Relaxed surfaces of TiPd5Si (P4/mmm)

Miller indices refer to the conventional cell with roughly a = 4.0 Å, c = 6.8 Å. A slab's termination, or an adsorbate's site, needn't be the most stable one. Unless it was free, the lattice is the bulk crystal's, which may come from another functional.

A (001) slab (20 Pd, 4 Si and 4 Ti atoms), relaxed in RPBE:
28
Lattice="5.6441 0 0 0 5.6441 0 0 0 28.4548" pbc="T T F"
Si 0 2.822 7.677
Pd 1.449 1.373 8.838
Pd 4.195 1.373 8.838
Pd 1.449 4.271 8.838
Pd 4.195 4.271 8.838
Ti 0 0 10.715
Ti 2.822 2.822 10.715
Pd 2.822 0 10.809
Pd 0 2.822 10.781
Pd 1.408 1.414 12.767
Pd 4.236 1.414 12.767
Pd 1.408 4.23 12.767
Pd 4.236 4.23 12.767
Si 2.822 0 14.219
Si 0 2.822 14.236
Pd 1.414 1.408 15.688
Pd 4.23 1.408 15.688
Pd 1.414 4.236 15.688
Pd 4.23 4.236 15.688
Pd 0 2.822 17.646
Ti 0 0 17.74
Pd 2.822 0 17.674
Ti 2.822 2.822 17.74
Pd 1.373 1.449 19.616
Pd 4.271 1.449 19.616
Pd 1.373 4.195 19.616
Pd 4.271 4.195 19.616
Si 2.822 0 20.778

A (001) slab with H added as an adsorbate (1 H, 20 Pd, 4 Si and 4 Ti atoms), relaxed in RPBE with the first 23 atoms held:
29
Lattice="5.6441 0 0 0 5.6441 0 0 0 28.4548" pbc="T T F"
Si 0 2.822 6.427
Pd 1.449 1.373 7.588
Pd 4.195 1.373 7.588
Pd 1.449 4.271 7.588
Pd 4.195 4.271 7.588
Ti 0 0 9.465
Pd 0 2.822 9.531
Ti 2.822 2.822 9.465
Pd 2.822 0 9.559
Pd 1.408 1.414 11.517
Pd 4.236 1.414 11.517
Pd 1.408 4.23 11.517
Pd 4.236 4.23 11.517
Si 2.822 0 12.969
Si 0 2.822 12.986
Pd 1.414 1.408 14.438
Pd 4.23 1.408 14.438
Pd 1.414 4.236 14.438
Pd 4.23 4.236 14.438
Pd 2.822 0 16.424
Pd 0 2.822 16.396
Ti 0 0 16.49
Ti 2.822 2.822 16.49
Pd 1.381 1.441 18.367
Pd 4.263 1.441 18.367
Pd 1.381 4.203 18.367
Pd 4.263 4.203 18.367
Si 2.822 0 19.599
H 2.822 0 21.11

A (001) slab with H added as an adsorbate (1 H, 20 Pd, 4 Si and 4 Ti atoms), relaxed in RPBE with the first 23 atoms held:
29
Lattice="5.6441 0 0 0 5.6441 0 0 0 28.4548" pbc="T T F"
Si 0 2.822 6.427
Pd 1.449 1.373 7.588
Pd 4.195 1.373 7.588
Pd 1.449 4.271 7.588
Pd 4.195 4.271 7.588
Ti 0 0 9.465
Pd 0 2.822 9.531
Ti 2.822 2.822 9.465
Pd 2.822 0 9.559
Pd 1.408 1.414 11.517
Pd 4.236 1.414 11.517
Pd 1.408 4.23 11.517
Pd 4.236 4.23 11.517
Si 2.822 0 12.969
Si 0 2.822 12.986
Pd 1.414 1.408 14.438
Pd 4.23 1.408 14.438
Pd 1.414 4.236 14.438
Pd 4.23 4.236 14.438
Pd 2.822 0 16.424
Pd 0 2.822 16.396
Ti 0 0 16.49
Ti 2.822 2.822 16.49
Pd 1.38 1.442 18.386
Pd 4.264 1.442 18.386
Pd 1.38 4.202 18.386
Pd 4.264 4.202 18.386
H 0 2.822 18.844
Si 2.822 0 19.603

A (001) slab with OH added as an adsorbate (1 H, 1 O, 20 Pd, 4 Si and 4 Ti atoms), relaxed in RPBE with the first 23 atoms held:
30
Lattice="5.6441 0 0 0 5.6441 0 0 0 28.4548" pbc="T T F"
Si 0 2.822 6.427
Pd 1.449 1.373 7.588
Pd 4.195 1.373 7.588
Pd 1.449 4.271 7.588
Pd 4.195 4.271 7.588
Ti 0 0 9.465
Pd 0 2.822 9.531
Ti 2.822 2.822 9.465
Pd 2.822 0 9.559
Pd 1.408 1.414 11.517
Pd 4.236 1.414 11.517
Pd 1.408 4.23 11.517
Pd 4.236 4.23 11.517
Si 2.822 0 12.969
Si 0 2.822 12.986
Pd 1.414 1.408 14.438
Pd 4.23 1.408 14.438
Pd 1.414 4.236 14.438
Pd 4.23 4.236 14.438
Pd 2.822 0 16.424
Pd 0 2.822 16.396
Ti 0 0 16.49
Ti 2.822 2.822 16.49
Pd 1.38 1.44 18.363
Pd 4.26 1.44 18.365
Pd 1.382 4.201 18.372
Pd 4.26 4.2 18.364
Si 2.821 5.643 19.595
O 2.798 5.623 21.266
H 3.332 0.657 21.71
